Relaxed point defects in Pr2Ti3O8Cl2 (Pbcn)

Each is one defect in a periodic cell, named by the atoms that it adds and removes. Nearby atoms may have rearranged, and its site needn't be the most stable one. Unless it was free, the lattice is the bulk crystal's, which may come from another functional.

Pr in place of one O atom (Cl16O63Pr17Ti24, charge +5), loosely relaxed in r2SCAN:
120
Lattice="0 0 -10.1011 0 -11.6819 0 -14.8317 0 0" pbc="T T T"
Cl -13.718 -1.407 -10.049
Ti -12.275 -6.562 -9.887
O -6.199 -9.563 -9.757
O -13.013 -8.201 -9.79
O -6.257 -0.506 -9.81
O -1.12 -6.347 -9.715
O -1.222 -3.739 -9.669
Ti -9.772 -0.955 -9.483
O -3.859 -11.318 -9.274
O -3.583 -5.445 -9.179
Ti -7.342 -10.664 -8.891
O -10.609 -2.428 -8.892
O -3.326 -8.15 -8.815
O -4.119 -2.329 -8.834
Ti -0.068 -4.781 -8.732
O -10.946 -11.365 -8.492
O -11.167 -6.454 -8.485
Ti -2.519 -6.719 -8.176
Ti -4.968 -0.879 -8.248
O -8.587 -9.612 -7.998
O -13.591 -3.775 -7.92
O -8.573 -0.522 -7.907
Pr -2.43 -10.085 -7.708
Cl -6.332 -7.073 -7.665
O -13.842 -6.283 -7.673
Pr -5.113 -4.167 -7.697
Cl -1.114 -1.23 -7.68
Cl -8.566 -4.618 -7.578
Cl -13.716 -10.693 -7.507
Pr -9.209 -7.463 -7.49
Pr -12.34 -1.712 -7.481
Pr -12.598 -8.193 -7.405
O -6.277 -11.142 -7.288
O -1.226 -5.256 -7.159
O -6.218 -2.077 -7.241
O -1.266 -7.919 -7.143
Ti -9.806 -10.832 -7.008
O -3.591 -6.161 -6.668
O -3.885 -0.302 -6.74
Ti -12.655 -4.944 -6.648
O -10.738 -9.271 -6.531
O -4.144 -9.292 -6.31
O -11.523 -3.609 -6.316
O -3.375 -3.433 -6.275
Ti -7.372 -1.012 -6.333
Ti -0.289 -6.782 -6.162
O -11.601 -6.414 -5.992
O -10.922 -0.317 -5.923
Ti -4.99 -10.747 -5.718
Ti -2.577 -4.86 -5.644
O -8.6 -2.08 -5.46
O -8.563 -11.122 -5.406
O -13.774 -7.935 -5.404
Cl -1.088 -10.447 -5.175
Pr -5.075 -7.438 -5.15
O -13.805 -5.215 -5.208
Cl -6.37 -4.589 -5.171
Pr -2.394 -1.509 -5.182
Cl -8.502 -6.995 -4.955
Pr -9.676 -4.168 -4.994
Cl -13.694 -1.281 -4.992
Pr -12.348 -10.296 -4.804
O -6.276 -0.49 -4.757
O -6.236 -9.542 -4.713
O -1.224 -6.272 -4.592
O -1.294 -3.656 -4.623
Ti -9.758 -0.9 -4.407
Ti -12.516 -6.836 -4.309
O -3.881 -11.291 -4.212
O -3.618 -5.467 -4.135
O -10.652 -2.352 -3.852
Ti -7.385 -10.629 -3.829
O -11.583 -8.249 -3.791
O -3.312 -8.173 -3.752
O -4.122 -2.32 -3.787
Ti -0.131 -4.666 -3.74
O -11.368 -5.432 -3.58
O -10.934 -11.367 -3.361
Ti -4.965 -0.87 -3.197
Ti -2.556 -6.723 -3.108
O -8.636 -9.605 -2.916
O -13.661 -3.701 -2.856
O -8.528 -0.533 -2.876
O -13.684 -6.395 -2.724
Pr -5.102 -4.183 -2.651
Pr -2.361 -10.086 -2.648
Cl -6.326 -7.064 -2.631
Cl -1.094 -1.197 -2.623
Cl -13.831 -10.438 -2.498
Pr -9.704 -7.548 -2.496
Cl -8.448 -4.65 -2.537
Pr -12.396 -1.64 -2.463
O -6.267 -11.139 -2.232
O -6.193 -2.087 -2.185
O -1.222 -7.885 -2.091
O -1.164 -5.256 -2.108
Ti -12.342 -4.854 -2.094
Ti -9.771 -10.798 -1.845
O -3.857 -0.318 -1.694
O -3.563 -6.159 -1.597
O -11.442 -3.51 -1.361
O -4.1 -9.311 -1.259
Ti -0.202 -6.653 -1.311
Ti -7.358 -1.018 -1.315
O -10.703 -9.395 -1.212
O -3.333 -3.453 -1.22
O -11.139 -6.157 -1.115
O -10.903 -0.442 -0.9
Ti -4.958 -10.766 -0.683
Ti -2.534 -4.863 -0.537
O -8.566 -2.106 -0.42
O -8.541 -11.17 -0.34
O -13.625 -5.362 -0.272
Pr -12.509 -10.48 -0.078
Cl -1.002 -10.409 -0.062
Pr -5.083 -7.455 -0.145
Cl -6.373 -4.594 -0.094
Pr -9.576 -4.178 -0.054
Pr -2.367 -1.55 -0.121
Cl -8.413 -7.1 -0.038

Pr in place of one O atom (Cl16O63Pr17Ti24, charge +2, atomic moments summing to 0.8 μB), loosely relaxed in r2SCAN:
120
Lattice="0 0 -10.1011 0 -11.6819 0 -14.8317 0 0" pbc="T T T"
Pr -12.242 -10.219 -10.096
Cl -1.011 -10.23 -10.058
Pr -9.713 -4.217 -10.054
Cl -8.569 -7.096 -10.034
Cl -13.702 -1.214 -10.025
O -6.263 -0.52 -9.78
O -6.2 -9.571 -9.719
Ti -12.237 -6.588 -9.721
O -1.218 -3.78 -9.738
O -0.976 -6.519 -9.641
Ti -9.776 -0.925 -9.457
O -3.873 -11.341 -9.249
O -3.504 -5.452 -9.19
O -10.644 -2.375 -8.867
Ti -7.405 -10.622 -8.836
O -11.857 -8.16 -8.759
O -3.326 -8.141 -8.76
Ti -14.792 -4.875 -8.82
O -4.148 -2.349 -8.828
O -10.903 -11.358 -8.462
O -11.328 -5.488 -8.509
Pr -14.331 -8.269 -8.449
Ti -5.011 -0.906 -8.228
Ti -2.522 -6.675 -8.106
O -8.648 -9.584 -7.974
O -13.598 -3.821 -7.936
O -8.537 -0.538 -7.904
Cl -6.332 -7.045 -7.665
Pr -5.082 -4.219 -7.671
Cl -1.141 -1.199 -7.676
Pr -2.582 -10.102 -7.644
Cl -13.618 -10.718 -7.474
Pr -9.87 -7.502 -7.507
Cl -8.545 -4.658 -7.529
Pr -12.393 -1.7 -7.475
O -6.292 -11.151 -7.256
O -1.192 -5.296 -7.169
O -6.21 -2.107 -7.207
O -1.291 -7.906 -7.075
Ti -9.815 -10.813 -6.928
Ti -12.402 -4.977 -6.936
O -3.919 -0.321 -6.705
O -3.609 -6.14 -6.644
O -10.708 -9.37 -6.334
O -4.219 -9.3 -6.267
O -11.533 -3.541 -6.32
O -3.341 -3.433 -6.27
Ti -7.41 -1.052 -6.319
Ti -0.147 -6.722 -6.013
O -11.342 -6.273 -5.994
O -10.93 -0.386 -5.93
Ti -5.046 -10.779 -5.667
O -13.631 -7.938 -5.643
Ti -2.492 -4.855 -5.636
O -8.546 -11.167 -5.385
O -13.743 -5.301 -5.38
O -8.608 -2.114 -5.437
Cl -1.102 -10.425 -5.161
Pr -2.384 -1.546 -5.154
Pr -5.124 -7.422 -5.133
Cl -8.516 -7.08 -5.053
Cl -6.375 -4.596 -5.126
Pr -9.74 -4.228 -4.98
Cl -13.721 -1.211 -4.984
Pr -12.418 -10.089 -4.919
O -6.237 -9.562 -4.658
O -6.274 -0.521 -4.73
O -1.242 -6.25 -4.569
O -1.241 -3.657 -4.646
Ti -12.406 -6.718 -4.442
Ti -9.822 -0.912 -4.423
O -3.89 -11.298 -4.182
O -3.614 -5.443 -4.135
Ti -7.398 -10.66 -3.797
O -11.591 -8.172 -3.796
O -10.682 -2.352 -3.82
O -4.114 -2.331 -3.757
O -3.347 -8.15 -3.748
Ti -0.054 -4.692 -3.722
O -11.336 -5.438 -3.533
O -10.913 -11.317 -3.403
Ti -4.971 -0.888 -3.156
Ti -2.547 -6.694 -3.088
O -8.603 -9.577 -2.94
O -13.725 -6.314 -2.916
O -13.63 -3.661 -2.918
O -8.533 -0.528 -2.848
Pr -2.401 -10.033 -2.644
Cl -6.378 -7.079 -2.582
Pr -5.086 -4.214 -2.621
Cl -1.102 -1.131 -2.583
Pr -9.713 -7.465 -2.51
Cl -8.489 -4.627 -2.49
Cl -13.712 -10.461 -2.427
Pr -12.427 -1.579 -2.444
O -6.263 -11.15 -2.201
O -1.225 -7.908 -2.168
O -6.192 -2.098 -2.15
O -1.146 -5.269 -2.13
Ti -9.751 -10.798 -1.919
Ti -12.383 -4.862 -1.949
O -3.868 -0.336 -1.657
O -3.579 -6.176 -1.597
Ti -14.827 -6.827 -1.387
O -10.607 -9.325 -1.285
O -11.513 -3.448 -1.309
Ti -7.382 -1.042 -1.262
O -4.114 -9.323 -1.222
O -3.312 -3.479 -1.234
O -11.145 -6.098 -1.057
O -10.889 -0.356 -0.891
Ti -4.992 -10.775 -0.65
Ti -2.423 -4.869 -0.595
O -13.57 -7.908 -0.537
O -13.621 -5.277 -0.398
O -8.584 -2.117 -0.393
O -8.524 -11.163 -0.33
Pr -5.057 -7.444 -0.086
Cl -6.348 -4.635 -0.072
Pr -2.39 -1.618 -0.1

Pr in place of one O atom (Cl16O63Pr17Ti24, charge +4, atomic moments summing to 0.6 μB), loosely relaxed in r2SCAN:
120
Lattice="0 0 -10.1011 0 -11.6819 0 -14.8317 0 0" pbc="T T T"
Pr -12.214 -10.246 -10.099
Cl -0.995 -10.232 -10.046
Cl -8.578 -7.097 -10.024
Pr -9.68 -4.209 -10.044
Cl -13.695 -1.223 -10.023
Ti -12.219 -6.587 -9.783
O -6.264 -0.517 -9.783
O -6.203 -9.571 -9.719
O -1.208 -3.725 -9.749
O -0.962 -6.464 -9.634
Ti -9.764 -0.936 -9.452
O -3.873 -11.345 -9.258
O -3.477 -5.412 -9.176
Ti -0.047 -4.777 -8.865
O -10.639 -2.387 -8.868
Ti -7.411 -10.621 -8.834
O -3.298 -8.124 -8.772
O -4.152 -2.348 -8.836
O -11.909 -8.141 -8.749
O -10.911 -11.38 -8.454
Pr -14.344 -8.366 -8.464
O -11.404 -5.493 -8.515
Ti -5.022 -0.909 -8.235
Ti -2.506 -6.666 -8.13
O -8.66 -9.586 -7.976
O -13.599 -3.857 -7.934
O -8.538 -0.539 -7.904
Cl -6.312 -7.027 -7.668
Pr -5.102 -4.205 -7.682
Cl -1.154 -1.2 -7.686
Pr -2.61 -10.123 -7.647
Cl -13.628 -10.739 -7.458
Pr -9.882 -7.516 -7.501
Cl -8.566 -4.688 -7.525
Pr -12.377 -1.666 -7.486
O -6.296 -11.151 -7.258
O -1.073 -5.321 -7.194
O -6.215 -2.109 -7.214
O -1.241 -7.886 -7.097
Ti -9.814 -10.814 -6.922
Ti -12.373 -4.91 -6.893
O -3.924 -0.321 -6.711
O -3.55 -6.146 -6.633
O -10.725 -9.376 -6.339
O -4.225 -9.299 -6.275
O -11.497 -3.519 -6.308
O -3.344 -3.437 -6.272
Ti -7.411 -1.05 -6.324
Ti -0.198 -6.706 -5.973
O -11.343 -6.252 -5.985
O -10.937 -0.383 -5.922
Ti -5.053 -10.782 -5.673
O -13.642 -7.893 -5.678
Ti -2.546 -4.843 -5.594
O -8.548 -11.169 -5.387
O -13.759 -5.291 -5.393
O -8.603 -2.115 -5.436
Cl -1.103 -10.404 -5.17
Pr -2.378 -1.528 -5.155
Pr -5.152 -7.441 -5.143
Cl -8.508 -7.091 -5.065
Cl -6.373 -4.603 -5.133
Pr -9.674 -4.218 -4.958
Cl -13.726 -1.234 -4.984
Pr -12.407 -10.119 -4.905
O -6.237 -9.564 -4.661
O -6.273 -0.521 -4.733
O -1.249 -3.692 -4.632
Ti -12.408 -6.73 -4.465
O -1.23 -6.314 -4.543
Ti -9.818 -0.918 -4.42
O -3.886 -11.302 -4.194
O -3.591 -5.421 -4.109
Ti -7.393 -10.669 -3.803
O -11.591 -8.16 -3.811
O -10.676 -2.358 -3.817
O -4.114 -2.332 -3.766
O -3.365 -8.15 -3.737
Ti -0.059 -4.688 -3.693
O -11.342 -5.412 -3.529
O -10.916 -11.326 -3.397
Ti -4.971 -0.888 -3.169
Ti -2.565 -6.725 -3.062
O -8.599 -9.589 -2.941
O -13.729 -6.305 -2.91
O -13.638 -3.658 -2.879
O -8.531 -0.534 -2.849
Pr -2.412 -10.061 -2.652
Cl -6.373 -7.083 -2.583
Pr -5.134 -4.193 -2.627
Cl -1.098 -1.133 -2.583
Pr -9.665 -7.501 -2.518
Cl -8.472 -4.645 -2.478
Cl -13.712 -10.452 -2.417
Pr -12.415 -1.555 -2.442
O -6.263 -11.149 -2.205
O -6.189 -2.094 -2.154
O -1.239 -7.9 -2.142
O -1.145 -5.257 -2.118
Ti -12.355 -4.838 -2.019
Ti -9.738 -10.808 -1.917
O -3.864 -0.32 -1.671
O -3.583 -6.172 -1.575
Ti -0.003 -6.819 -1.387
O -10.6 -9.331 -1.286
O -11.481 -3.471 -1.334
Ti -7.379 -1.04 -1.26
O -4.111 -9.319 -1.219
O -3.33 -3.469 -1.238
O -11.147 -6.158 -1.065
O -10.88 -0.364 -0.888
Ti -5.002 -10.769 -0.661
Ti -2.476 -4.869 -0.624
O -13.592 -7.901 -0.514
O -8.576 -2.124 -0.387
O -8.523 -11.168 -0.329
O -13.583 -5.315 -0.324
Pr -5.091 -7.465 -0.082
Cl -6.351 -4.644 -0.07
Pr -2.421 -1.567 -0.112

Pr in place of one Cl atom (Cl15O64Pr17Ti24, charge +2), loosely relaxed in r2SCAN:
120
Lattice="0 0 -10.1011 0 -11.6819 0 -14.8317 0 0" pbc="T T T"
Cl -8.523 -7.088 -10.007
Pr -9.734 -4.255 -10.013
Cl -13.681 -1.18 -9.983
Cl -0.872 -10.263 -9.924
O -1.137 -6.343 -9.756
O -6.278 -0.53 -9.778
O -6.215 -9.58 -9.726
O -1.186 -3.706 -9.715
Ti -12.354 -6.656 -9.562
Ti -9.817 -0.943 -9.463
O -3.884 -11.356 -9.279
O -3.545 -5.439 -9.223
O -3.372 -8.135 -8.859
O -10.659 -2.401 -8.856
Ti -7.416 -10.623 -8.822
O -11.725 -8.247 -8.793
Ti -0.027 -4.787 -8.85
O -4.126 -2.348 -8.817
O -11.283 -5.525 -8.47
O -11.053 -11.396 -8.418
Ti -2.466 -6.729 -8.196
Ti -5.017 -0.915 -8.233
O -8.677 -9.604 -7.949
O -13.689 -6.41 -7.914
O -13.61 -3.783 -7.94
O -8.596 -0.534 -7.894
Pr -13.961 -8.737 -7.755
Pr -2.635 -10.049 -7.712
Cl -6.316 -7.052 -7.658
Pr -5.051 -4.237 -7.68
Cl -1.01 -1.057 -7.667
Pr -9.838 -7.501 -7.49
Cl -8.525 -4.659 -7.497
Pr -12.385 -1.745 -7.452
O -6.309 -11.159 -7.26
O -1.301 -7.957 -7.261
O -1.149 -5.281 -7.236
O -6.227 -2.108 -7.218
Ti -9.89 -10.837 -6.949
Ti -12.411 -5.013 -6.92
O -3.548 -6.17 -6.685
O -3.918 -0.335 -6.726
O -10.851 -9.397 -6.41
O -4.238 -9.301 -6.282
O -11.525 -3.574 -6.32
O -3.292 -3.468 -6.288
Ti -7.425 -1.054 -6.324
Ti -0.064 -6.703 -6.249
O -11.339 -6.289 -5.943
O -10.941 -0.396 -5.879
Ti -5.034 -10.789 -5.672
Ti -2.468 -4.918 -5.648
O -13.529 -8.044 -5.493
O -8.571 -11.169 -5.376
O -8.61 -2.129 -5.426
Cl -0.972 -10.356 -5.317
O -13.702 -5.321 -5.328
Pr -2.376 -1.584 -5.19
Pr -5.073 -7.425 -5.138
Cl -6.341 -4.611 -5.126
Cl -8.521 -7.106 -5.024
Pr -9.759 -4.277 -4.952
Cl -13.706 -1.152 -4.992
Pr -12.306 -10.133 -4.74
O -6.272 -0.523 -4.74
O -6.224 -9.573 -4.65
O -1.191 -6.347 -4.635
O -1.214 -3.713 -4.649
Ti -12.454 -6.813 -4.417
Ti -9.8 -0.948 -4.395
O -3.857 -11.309 -4.208
O -3.562 -5.471 -4.16
Ti -7.406 -10.662 -3.811
O -3.288 -8.189 -3.777
O -10.678 -2.387 -3.801
O -4.109 -2.332 -3.782
O -11.522 -8.208 -3.726
Ti -0.048 -4.787 -3.746
O -11.305 -5.505 -3.438
O -10.907 -11.371 -3.336
Ti -4.962 -0.891 -3.168
Ti -2.447 -6.741 -3.137
O -8.603 -9.594 -2.923
O -13.62 -3.749 -2.884
O -13.696 -6.409 -2.83
O -8.523 -0.549 -2.836
Pr -2.377 -10.052 -2.655
Cl -6.36 -7.066 -2.615
Pr -5.032 -4.22 -2.628
Cl -1.104 -1.155 -2.61
Pr -9.715 -7.456 -2.452
Cl -8.506 -4.633 -2.459
Cl -13.826 -10.455 -2.43
Pr -12.416 -1.672 -2.403
O -6.265 -11.168 -2.204
O -1.136 -5.321 -2.167
O -1.235 -7.955 -2.115
O -6.174 -2.108 -2.149
Ti -12.385 -4.964 -1.96
Ti -9.723 -10.811 -1.871
O -3.859 -0.337 -1.677
O -3.557 -6.172 -1.637
O -10.596 -9.342 -1.279
O -4.114 -9.336 -1.253
O -11.518 -3.544 -1.29
Ti -0.012 -6.903 -1.25
O -3.272 -3.476 -1.241
Ti -7.374 -1.074 -1.25
O -11.268 -6.259 -0.924
O -10.895 -0.388 -0.873
Ti -5.004 -10.774 -0.672
Ti -2.448 -4.942 -0.618
O -8.605 -2.123 -0.371
O -8.536 -11.176 -0.31
O -13.652 -5.351 -0.319
O -13.713 -7.983 -0.248
Pr -12.311 -10.173 -0.082
Pr -5.093 -7.425 -0.124
Cl -6.343 -4.608 -0.079
Pr -2.39 -1.611 -0.107

Pr in place of one Cl atom (Cl15O64Pr17Ti24, charge +4), loosely relaxed in r2SCAN:
120
Lattice="0 0 -10.1011 0 -11.6819 0 -14.8317 0 0" pbc="T T T"
Cl -1.02 -10.37 -10.057
Pr -12.173 -10.25 -10.072
Cl -8.544 -7.137 -9.989
Pr -9.658 -4.276 -10.016
Cl -13.703 -1.23 -9.973
O -6.258 -0.566 -9.76
O -6.18 -9.626 -9.7
O -1.033 -6.514 -9.671
O -1.202 -3.813 -9.693
Ti -12.258 -6.609 -9.633
Ti -9.731 -0.974 -9.434
O -3.862 -11.408 -9.236
O -3.514 -5.51 -9.167
O -10.621 -2.429 -8.852
Ti -7.384 -10.668 -8.808
O -11.825 -8.212 -8.764
Ti -0.017 -4.837 -8.757
O -4.14 -2.411 -8.817
O -3.281 -8.209 -8.74
Pr -14.376 -8.487 -8.475
O -11.282 -5.498 -8.478
O -10.895 -11.424 -8.425
Ti -5.019 -0.98 -8.224
Ti -2.507 -6.731 -8.106
O -8.655 -9.643 -7.952
O -13.725 -6.371 -7.868
O -13.615 -3.778 -7.927
O -8.537 -0.588 -7.876
Pr -5.115 -4.284 -7.66
Pr -2.614 -10.197 -7.61
Cl -6.315 -7.111 -7.637
Cl -1.117 -1.297 -7.613
Pr -9.834 -7.532 -7.475
Cl -8.51 -4.694 -7.488
Pr -12.311 -1.737 -7.511
Cl -13.589 -10.808 -7.339
O -6.299 -11.201 -7.234
O -1.165 -5.319 -7.165
O -6.218 -2.161 -7.191
O -1.216 -7.934 -7.071
Ti -9.81 -10.849 -6.906
Ti -12.406 -4.999 -6.936
O -3.932 -0.383 -6.695
O -3.571 -6.215 -6.62
O -10.683 -9.389 -6.315
O -11.563 -3.565 -6.283
O -3.366 -3.514 -6.256
Ti -7.417 -1.111 -6.294
O -4.208 -9.364 -6.239
Ti -0.089 -6.727 -6.021
O -11.335 -6.259 -5.941
O -11.027 -0.396 -5.857
Ti -5.06 -10.836 -5.652
Ti -2.511 -4.913 -5.613
O -13.646 -7.947 -5.49
O -8.576 -11.226 -5.366
O -8.64 -2.155 -5.415
O -13.728 -5.302 -5.331
Cl -1.027 -10.618 -5.146
Pr -5.12 -7.485 -5.112
Cl -6.347 -4.662 -5.099
Pr -2.468 -1.62 -5.14
Cl -8.514 -7.117 -5.021
Pr -9.741 -4.268 -4.953
Pr -12.33 -10.017 -4.837
O -6.287 -0.573 -4.712
O -6.241 -9.617 -4.647
O -1.175 -6.351 -4.586
O -1.225 -3.726 -4.644
Ti -12.393 -6.711 -4.399
Ti -9.849 -0.952 -4.402
O -3.894 -11.366 -4.173
O -3.558 -5.494 -4.103
Ti -7.392 -10.717 -3.78
O -11.539 -8.149 -3.756
O -10.738 -2.387 -3.812
O -3.312 -8.215 -3.742
Ti -0.047 -4.729 -3.684
O -4.14 -2.4 -3.732
O -11.322 -5.441 -3.443
O -10.918 -11.365 -3.347
Ti -2.51 -6.774 -3.075
Ti -4.976 -0.943 -3.131
O -8.594 -9.627 -2.923
O -13.705 -6.319 -2.858
O -13.605 -3.674 -2.891
O -8.533 -0.58 -2.828
Pr -2.393 -10.109 -2.651
Cl -6.357 -7.138 -2.56
Pr -5.092 -4.272 -2.595
Cl -1.017 -1.25 -2.641
Pr -9.657 -7.502 -2.454
Cl -8.484 -4.67 -2.47
Cl -13.701 -10.565 -2.425
Pr -12.366 -1.618 -2.33
O -6.254 -11.206 -2.186
O -1.197 -7.962 -2.144
O -1.137 -5.306 -2.126
O -6.184 -2.154 -2.117
Ti -9.715 -10.844 -1.894
Ti -12.384 -4.893 -1.933
O -3.84 -0.39 -1.653
O -3.543 -6.252 -1.576
O -10.578 -9.37 -1.267
Ti -0.006 -6.858 -1.337
O -11.495 -3.509 -1.258
O -4.089 -9.384 -1.207
O -3.294 -3.552 -1.21
Ti -7.369 -1.092 -1.244
O -11.198 -6.212 -0.963
O -10.867 -0.408 -0.85
Ti -4.973 -10.828 -0.636
Ti -2.441 -4.962 -0.578
O -13.602 -7.955 -0.475
O -8.566 -2.168 -0.361
O -8.512 -11.214 -0.304
O -13.601 -5.343 -0.307
Pr -5.051 -7.511 -0.064
Cl -6.346 -4.697 -0.058
Pr -2.389 -1.672 -0.101

Pr in place of one Cl atom (Cl15O64Pr17Ti24, charge +3, atomic moments summing to 0.8 μB), loosely relaxed in r2SCAN:
120
Lattice="0 0 -10.1011 0 -11.6819 0 -14.8317 0 0" pbc="T T T"
Cl -8.538 -7.096 -10.009
Pr -9.718 -4.252 -10.017
Cl -13.667 -1.171 -9.982
Cl -0.775 -10.229 -9.832
O -1.137 -6.342 -9.753
O -6.276 -0.528 -9.78
O -6.21 -9.582 -9.726
O -1.184 -3.714 -9.713
Ti -12.343 -6.651 -9.592
Ti -9.81 -0.944 -9.461
O -3.87 -11.363 -9.283
O -3.542 -5.441 -9.213
O -10.655 -2.399 -8.857
Ti -7.416 -10.619 -8.823
O -11.756 -8.254 -8.774
O -3.365 -8.136 -8.831
Ti -0.026 -4.793 -8.843
O -4.136 -2.355 -8.819
O -11.293 -5.529 -8.476
O -11.07 -11.387 -8.421
Ti -2.479 -6.717 -8.194
Ti -5.019 -0.92 -8.237
O -8.685 -9.604 -7.949
O -13.711 -6.418 -7.901
O -13.602 -3.799 -7.937
O -8.604 -0.53 -7.9
Pr -13.962 -8.732 -7.807
Pr -2.636 -10.066 -7.704
Cl -6.323 -7.057 -7.66
Pr -5.076 -4.238 -7.679
Cl -1.019 -1.088 -7.669
Pr -9.841 -7.506 -7.487
Cl -8.526 -4.668 -7.499
Pr -12.387 -1.747 -7.452
O -6.312 -11.158 -7.263
O -1.242 -7.941 -7.274
O -1.153 -5.279 -7.22
O -6.234 -2.107 -7.224
Ti -9.892 -10.834 -6.949
Ti -12.396 -5.012 -6.927
O -3.545 -6.176 -6.676
O -3.921 -0.333 -6.729
O -10.866 -9.402 -6.409
O -4.232 -9.303 -6.277
O -11.514 -3.58 -6.327
O -3.314 -3.463 -6.282
Ti -7.427 -1.051 -6.327
Ti -0.088 -6.659 -6.193
O -11.339 -6.287 -5.942
O -10.946 -0.394 -5.882
Ti -5.037 -10.791 -5.675
Ti -2.494 -4.902 -5.638
O -13.562 -8.015 -5.531
O -8.574 -11.168 -5.38
O -8.613 -2.127 -5.432
Cl -0.939 -10.355 -5.35
O -13.702 -5.316 -5.326
Pr -2.373 -1.58 -5.186
Pr -5.089 -7.426 -5.137
Cl -6.354 -4.613 -5.123
Cl -8.516 -7.112 -5.033
Pr -9.743 -4.273 -4.953
Cl -13.7 -1.164 -4.985
Pr -12.324 -10.149 -4.743
O -6.225 -9.573 -4.656
O -6.274 -0.524 -4.743
O -1.193 -6.344 -4.628
O -1.223 -3.716 -4.64
Ti -12.438 -6.804 -4.413
Ti -9.801 -0.95 -4.401
O -3.852 -11.311 -4.214
O -3.57 -5.471 -4.149
Ti -7.4 -10.666 -3.819
O -3.294 -8.188 -3.774
O -10.677 -2.388 -3.803
O -4.109 -2.334 -3.779
O -11.535 -8.209 -3.746
Ti -0.056 -4.776 -3.729
O -11.314 -5.503 -3.447
O -10.909 -11.369 -3.342
Ti -4.961 -0.893 -3.17
Ti -2.469 -6.74 -3.122
O -8.598 -9.595 -2.931
O -13.623 -3.744 -2.874
O -13.702 -6.406 -2.83
O -8.522 -0.549 -2.841
Pr -2.38 -10.056 -2.674
Cl -6.368 -7.076 -2.607
Pr -5.046 -4.221 -2.623
Cl -1.104 -1.14 -2.601
Pr -9.698 -7.459 -2.467
Cl -8.509 -4.643 -2.46
Cl -13.824 -10.446 -2.42
Pr -12.416 -1.668 -2.402
O -6.263 -11.168 -2.205
O -1.137 -5.321 -2.16
O -1.236 -7.956 -2.108
O -6.175 -2.108 -2.149
Ti -12.39 -4.956 -1.963
Ti -9.702 -10.822 -1.888
O -3.856 -0.334 -1.682
O -3.557 -6.181 -1.626
O -10.592 -9.343 -1.302
Ti -0.02 -6.903 -1.253
O -11.513 -3.548 -1.292
O -4.095 -9.339 -1.242
O -3.277 -3.483 -1.237
Ti -7.367 -1.071 -1.249
O -11.267 -6.27 -0.937
O -10.888 -0.378 -0.878
Ti -4.997 -10.776 -0.674
Ti -2.446 -4.939 -0.612
O -8.607 -2.117 -0.372
O -8.534 -11.171 -0.315
O -13.642 -5.354 -0.312
O -13.71 -7.974 -0.232
Pr -12.259 -10.178 -0.112
Pr -5.097 -7.433 -0.117
Cl -6.354 -4.618 -0.078
Pr -2.395 -1.626 -0.109
